Relaxed structures: Pnma K2SO4(100) on P63mc GaN(11-20)

1 cell of K2SO4(100) on 2 of GaN(11-20), with [010] along [1-100]; the film is strained by +4.5% and −2.9% in the plane and −0.1% along its normal. The learned potential PET-MAD placed the film on the substrate, for up to three pairs of terminations. DFT then relaxed up to 6 Å on each side of the interface, with the rest of the substrate held and the rest of the film rigid, and the same atoms of each slab alone.

The interface (48 Ga, 20 K, 48 N, 40 O and 10 S atoms), relaxed in r2SCAN+rVV10:
166
Lattice="0 5.512 0 -10.3655 0 0 0 0 51.2" pbc="T T F"
N -7.115 0.934 6.888
N -1.933 0.934 6.888
N -9.708 4.575 6.888
N -4.525 4.575 6.888
Ga -5.309 0.725 7.116
Ga -0.126 0.725 7.116
Ga -7.901 4.783 7.114
Ga -2.718 4.783 7.114
Ga -7.774 1.857 8.436
Ga -2.591 1.857 8.436
Ga -5.184 3.653 8.436
Ga -0.002 3.653 8.436
N -9.723 1.835 8.475
N -4.54 1.835 8.475
N -7.133 3.675 8.475
N -1.95 3.675 8.475
N -7.143 0.927 10.064
Ga -5.188 0.911 10.092
N -1.96 0.927 10.064
Ga -0.005 0.911 10.092
N -9.734 4.583 10.064
Ga -7.779 4.6 10.092
N -4.551 4.583 10.064
Ga -2.597 4.6 10.092
N -9.727 1.837 11.659
Ga -7.774 1.837 11.659
N -4.544 1.837 11.659
Ga -2.592 1.837 11.659
N -7.135 3.675 11.659
Ga -5.183 3.675 11.659
N -1.953 3.675 11.659
Ga 0 3.675 11.659
N -7.135 0.919 13.25
Ga -5.183 0.919 13.25
N -1.953 0.919 13.25
Ga 0 0.919 13.25
N -9.727 4.593 13.25
Ga -7.774 4.593 13.25
N -4.544 4.593 13.25
Ga -2.592 4.593 13.25
N -9.727 1.837 14.841
Ga -7.774 1.837 14.841
N -4.544 1.837 14.841
Ga -2.592 1.837 14.841
N -7.135 3.675 14.841
Ga -5.183 3.675 14.841
N -1.953 3.675 14.841
Ga 0 3.675 14.841
N -7.135 0.919 16.432
Ga -5.183 0.919 16.432
N -1.953 0.919 16.432
Ga 0 0.919 16.432
N -9.727 4.593 16.432
Ga -7.774 4.593 16.432
N -4.544 4.593 16.432
Ga -2.592 4.593 16.432
N -9.727 1.837 18.023
Ga -7.774 1.837 18.023
N -4.544 1.837 18.023
Ga -2.592 1.837 18.023
N -7.135 3.675 18.023
Ga -5.183 3.675 18.023
N -1.953 3.675 18.023
Ga 0 3.675 18.023
N -7.128 0.912 19.594
Ga -5.173 0.924 19.623
N -1.955 0.919 19.616
Ga -0.006 0.913 19.606
N -9.723 4.592 19.609
Ga -7.769 4.594 19.604
N -4.547 4.595 19.621
Ga -2.599 4.593 19.619
Ga -7.774 1.843 21.148
N -9.732 1.817 21.192
N -4.545 1.845 21.205
Ga -2.6 1.849 21.194
N -7.134 3.676 21.18
Ga -5.173 3.687 21.235
N -1.96 3.691 21.216
Ga -0.01 3.658 21.173
N -7.117 0.914 22.75
N -1.951 0.932 22.822
Ga -0.005 0.865 22.808
N -9.718 4.562 22.799
Ga -7.753 4.609 22.781
N -4.552 4.623 22.841
Ga -2.615 4.625 22.847
Ga -5.165 0.946 22.859
Ga -7.869 2.074 24.044
Ga -0.149 3.4 24.12
Ga -2.755 2.032 24.201
N -9.665 1.775 24.344
N -7.135 3.715 24.349
N -4.561 1.899 24.385
Ga -5.262 3.649 24.407
N -1.929 3.695 24.395
O -4.76 4.632 26.024
K -8.667 5.144 26.026
K -2.145 4.711 27.072
O -1.278 1.72 27.32
O -10.11 3.588 27.363
S -5.187 4.772 27.468
O -6.661 4.79 27.585
O -9.249 1.358 27.698
S -0.043 2.247 27.94
O -4.619 0.514 27.978
O -4.639 3.632 28.224
K -6.798 2.069 28.398
O -0.226 2.372 29.405
K -2.962 2.057 29.527
K -9.327 4.922 29.568
O -1.913 4.913 29.811
K -5.144 4.864 30.84
O -7.677 0.928 31.013
O -7.637 3.351 30.993
O -5.574 2.104 31.101
S -1.848 4.898 31.286
S -6.996 2.133 31.55
O -2.544 0.589 31.815
O -2.507 3.684 31.822
O -0.43 4.898 31.757
K -0.073 2.14 32.018
O -7.086 2.146 33.027
K -8.267 4.886 33.194
K -4.123 2.152 33.336
O -5.298 4.889 33.504
K -1.955 4.901 34.511
O -9.849 0.942 34.705
O -9.884 3.36 34.711
O -1.596 2.147 34.777
S -5.36 4.897 34.978
S -0.178 2.143 35.237
O -6.777 4.907 35.439
O -4.694 0.598 35.505
O -4.67 3.692 35.508
K -7.138 2.147 35.706
O -0.113 2.133 36.71
K -9.305 4.914 36.877
K -3.084 2.129 37.024
O -1.904 4.901 37.19
K -5.257 4.898 38.198
O -7.689 0.928 38.395
O -7.729 3.345 38.4
O -5.613 2.145 38.458
S -1.845 4.898 38.663
S -7.029 2.143 38.926
O -0.431 4.892 39.134
O -2.521 0.594 39.198
O -2.524 3.687 39.191
K -0.064 2.129 39.39
O -7.083 2.148 40.406
K -8.185 4.848 40.694
K -4.158 2.224 40.757
O -5.08 4.99 41.062
K -1.79 4.84 41.71
O -9.917 0.885 42.063
O -1.668 2.069 42.056
O -9.939 3.289 42.078
S -5.203 5.035 42.543
S -0.263 2.078 42.587
O -4.987 0.925 43.012
O -6.555 4.596 42.955
K -7.503 2.03 43.077
O -4.149 4.165 43.137
O -0.307 2.067 44.06
K -3.042 2.092 44.308

The strained slab of Pnma K2SO4(100) alone (20 K, 40 O and 10 S atoms), relaxed in r2SCAN+rVV10:
70
Lattice="0 5.512 0 -10.3655 0 0 0 0 32" pbc="T T F"
K -8.241 4.877 6.806
O -5.522 4.836 7.054
O -9.33 1.417 7.941
O -10.163 3.686 8.101
K -2.309 4.806 8.057
O -1.363 1.843 8.182
S -5.461 4.841 8.525
S -0.003 2.282 8.566
O -4.769 0.538 9.033
O -4.748 3.647 9.039
O -6.864 4.83 9.066
K -6.988 2.09 9.39
O -10.212 2.228 10.043
K -3.022 2.097 10.406
K -9.333 4.975 10.357
O -1.9 4.899 10.706
K -5.258 4.888 11.717
O -7.715 0.936 11.926
O -7.706 3.356 11.921
O -5.618 2.136 11.975
S -1.845 4.898 12.186
S -7.032 2.145 12.45
O -2.541 0.589 12.711
O -2.504 3.684 12.718
O -0.427 4.898 12.652
K -0.07 2.14 12.914
O -7.083 2.146 13.923
K -8.264 4.886 14.089
K -4.12 2.152 14.232
O -5.295 4.889 14.4
K -1.952 4.901 15.407
O -9.846 0.942 15.601
O -9.881 3.36 15.607
O -1.593 2.147 15.673
S -5.357 4.897 15.874
S -0.175 2.143 16.133
O -6.774 4.907 16.335
O -4.691 0.598 16.401
O -4.667 3.692 16.404
K -7.135 2.147 16.602
O -0.11 2.133 17.606
K -9.302 4.914 17.773
K -3.081 2.129 17.92
O -1.901 4.901 18.085
K -5.254 4.898 19.094
O -7.685 0.928 19.291
O -7.726 3.345 19.296
O -5.61 2.145 19.354
S -1.842 4.898 19.559
S -7.026 2.143 19.822
O -0.428 4.892 20.03
O -2.518 0.594 20.094
O -2.521 3.687 20.087
K -0.061 2.129 20.286
O -7.08 2.148 21.302
K -8.182 4.848 21.59
K -4.155 2.224 21.653
O -5.077 4.99 21.957
K -1.787 4.84 22.606
O -9.914 0.885 22.959
O -1.665 2.069 22.952
O -9.936 3.289 22.974
S -5.199 5.035 23.439
S -0.259 2.078 23.483
O -4.983 0.925 23.907
O -6.552 4.596 23.851
K -7.5 2.03 23.973
O -4.146 4.165 24.033
O -0.304 2.067 24.956
K -3.039 2.092 25.204

The interface (48 Ga, 20 K, 48 N, 40 O and 10 S atoms), relaxed in r2SCAN+rVV10:
166
Lattice="0 5.512 0 -10.3655 0 0 0 0 50.4" pbc="T T F"
N -7.115 0.934 6.643
N -1.933 0.934 6.643
N -9.708 4.575 6.644
N -4.525 4.575 6.644
Ga -5.309 0.725 6.872
Ga -0.126 0.725 6.872
Ga -7.901 4.783 6.87
Ga -2.718 4.783 6.87
N -9.723 1.835 8.23
N -4.54 1.835 8.23
Ga -7.774 1.857 8.192
Ga -2.591 1.857 8.192
N -7.133 3.675 8.23
Ga -5.184 3.653 8.191
N -1.95 3.675 8.23
Ga -0.002 3.653 8.191
N -7.143 0.927 9.82
Ga -5.188 0.911 9.848
N -1.96 0.927 9.82
Ga -0.005 0.911 9.848
N -9.734 4.583 9.819
Ga -7.779 4.6 9.847
N -4.551 4.583 9.819
Ga -2.597 4.6 9.847
N -9.727 1.837 11.414
Ga -7.774 1.837 11.414
N -4.544 1.837 11.414
Ga -2.592 1.837 11.414
N -7.135 3.675 11.414
Ga -5.183 3.675 11.414
N -1.953 3.675 11.414
Ga 0 3.675 11.414
N -7.135 0.919 13.006
Ga -5.183 0.919 13.006
N -1.953 0.919 13.006
Ga 0 0.919 13.006
N -9.727 4.593 13.006
Ga -7.774 4.593 13.006
N -4.544 4.593 13.006
Ga -2.592 4.593 13.006
N -9.727 1.837 14.597
Ga -7.774 1.837 14.597
N -4.544 1.837 14.597
Ga -2.592 1.837 14.597
N -7.135 3.675 14.597
Ga -5.183 3.675 14.597
N -1.953 3.675 14.597
Ga 0 3.675 14.597
N -7.135 0.919 16.188
Ga -5.183 0.919 16.188
N -1.953 0.919 16.188
Ga 0 0.919 16.188
N -9.727 4.593 16.188
Ga -7.774 4.593 16.188
N -4.544 4.593 16.188
Ga -2.592 4.593 16.188
N -9.727 1.837 17.779
Ga -7.774 1.837 17.779
N -4.544 1.837 17.779
Ga -2.592 1.837 17.779
N -7.135 3.675 17.779
Ga -5.183 3.675 17.779
N -1.953 3.675 17.779
Ga 0 3.675 17.779
Ga -10.359 0.913 19.368
N -7.135 0.913 19.36
Ga -5.185 0.919 19.366
N -1.946 0.914 19.358
N -9.731 4.587 19.377
Ga -7.779 4.59 19.37
N -4.54 4.597 19.366
Ga -2.589 4.592 19.374
N -9.725 1.826 20.949
Ga -7.773 1.845 20.932
N -4.549 1.836 20.946
Ga -2.598 1.847 20.911
Ga -5.185 3.678 20.946
N -7.138 3.683 20.953
N -1.961 3.687 20.973
Ga -0.003 3.664 20.975
N -7.135 0.908 22.54
N -1.931 0.934 22.534
Ga -10.34 0.897 22.568
Ga -5.193 0.914 22.58
N -9.74 4.571 22.584
Ga -7.796 4.605 22.583
N -4.534 4.614 22.563
Ga -2.578 4.632 22.603
Ga -2.744 2.119 23.781
Ga -7.907 2.001 23.917
Ga -5.348 3.525 23.935
N -9.717 1.783 24.128
N -4.518 1.877 24.087
Ga -0.033 3.539 24.119
N -7.15 3.675 24.116
N -1.922 3.727 24.192
O -9.742 4.247 25.841
K -1.131 0.637 25.886
K -3.229 3.591 26.905
O -3.356 0.875 27.146
O -5.446 5.153 27.05
O -5.484 2.065 27.164
O -0.437 2.609 27.335
S -9.907 3.775 27.277
S -4.784 0.843 27.601
O -8.586 3.47 27.832
K -7.971 0.826 27.914
O -0.143 4.914 28.009
O -4.8 0.78 29.09
K -6.007 3.648 29.217
K -1.882 0.935 29.384
O -3.001 3.649 29.531
K -10.015 3.697 30.569
O -7.571 2.109 30.733
O -7.641 5.202 30.72
O -9.696 0.959 30.814
S -3.074 3.659 31.008
S -8.275 0.917 31.265
O -2.412 2.445 31.54
O -4.489 3.659 31.474
O -2.375 4.862 31.533
K -4.846 0.901 31.735
O -8.199 0.907 32.744
K -7.018 3.646 32.911
K -0.796 0.913 33.054
O -9.987 3.649 33.222
K -2.964 3.661 34.229
O -5.401 2.12 34.428
O -5.436 5.214 34.423
O -3.324 0.908 34.495
S -9.925 3.658 34.696
S -4.741 0.904 34.955
O -0.249 2.453 35.226
O -8.508 3.668 35.157
O -0.225 4.871 35.223
K -8.146 0.908 35.424
O -4.806 0.894 36.428
K -5.979 3.675 36.595
K -1.835 0.89 36.741
O -3.015 3.661 36.907
K -10.027 3.659 37.916
O -7.556 2.105 38.118
O -7.596 5.2 38.113
O -9.672 0.905 38.175
S -3.074 3.659 38.381
S -8.256 0.904 38.645
O -4.491 3.664 38.835
O -2.404 2.447 38.922
O -2.395 4.864 38.926
K -4.887 0.907 39.105
O -8.187 0.906 40.121
K -7.023 3.658 40.255
K -0.78 0.905 40.414
O -9.842 3.651 40.553
O -5.266 2.131 41.689
O -5.299 5.206 41.676
K -2.834 3.663 41.762
S -9.91 3.658 42.039
S -4.928 0.903 42.462
O -0.25 2.452 42.508
O -0.245 4.87 42.498
O -8.504 3.658 42.587
K -8.429 0.904 42.747
O -3.486 0.882 42.749
O -5.747 0.907 43.718
K -6.114 3.663 43.751

The strained slab of Pnma K2SO4(100) alone (20 K, 40 O and 10 S atoms), relaxed in r2SCAN+rVV10:
70
Lattice="0 5.512 0 -10.3655 0 0 0 0 32" pbc="T T F"
K -0.974 0.904 7.068
O -0.57 3.659 7.098
O -8.686 3.665 8.092
K -3.254 3.66 8.08
O -3.335 0.904 8.253
O -5.442 2.114 8.338
O -5.442 5.206 8.335
S -10.131 3.66 8.361
S -4.741 0.903 8.801
K -8.054 0.903 9.063
O -0.124 2.439 9.137
O -0.132 4.879 9.138
O -4.674 0.901 10.286
K -5.976 3.66 10.424
K -1.846 0.905 10.567
O -3.004 3.658 10.704
K -10.087 3.66 11.716
O -7.625 2.109 11.882
O -7.629 5.201 11.889
O -9.716 0.903 12.011
S -3.069 3.659 12.181
S -8.292 0.902 12.438
O -4.486 3.658 12.648
O -2.409 2.444 12.714
O -2.372 4.861 12.707
K -4.843 0.9 12.909
O -8.196 0.906 13.918
K -7.014 3.646 14.085
K -0.793 0.912 14.227
O -9.984 3.649 14.396
K -2.961 3.66 15.402
O -5.398 2.119 15.602
O -5.433 5.214 15.597
O -3.321 0.907 15.668
S -9.921 3.657 15.869
S -4.738 0.903 16.128
O -8.505 3.667 16.331
O -0.246 2.452 16.4
O -0.222 4.87 16.397
K -8.143 0.907 16.598
O -4.803 0.893 17.602
K -5.976 3.674 17.769
K -1.832 0.889 17.915
O -3.012 3.661 18.081
K -10.024 3.658 19.089
O -9.669 0.904 19.349
O -7.553 2.105 19.292
O -7.593 5.2 19.287
S -3.071 3.658 19.555
S -8.253 0.904 19.819
O -4.488 3.664 20.009
O -2.401 2.446 20.096
O -2.392 4.863 20.099
K -4.884 0.907 20.278
O -8.184 0.905 21.294
K -7.02 3.658 21.429
K -0.777 0.905 21.588
O -9.838 3.65 21.727
O -5.296 5.205 22.85
O -5.263 2.13 22.863
K -2.831 3.662 22.936
S -9.907 3.657 23.212
S -4.925 0.902 23.636
O -0.247 2.452 23.682
O -0.241 4.87 23.672
O -8.501 3.657 23.761
K -8.426 0.903 23.921
O -3.483 0.881 23.923
O -5.744 0.906 24.892
K -6.111 3.662 24.925
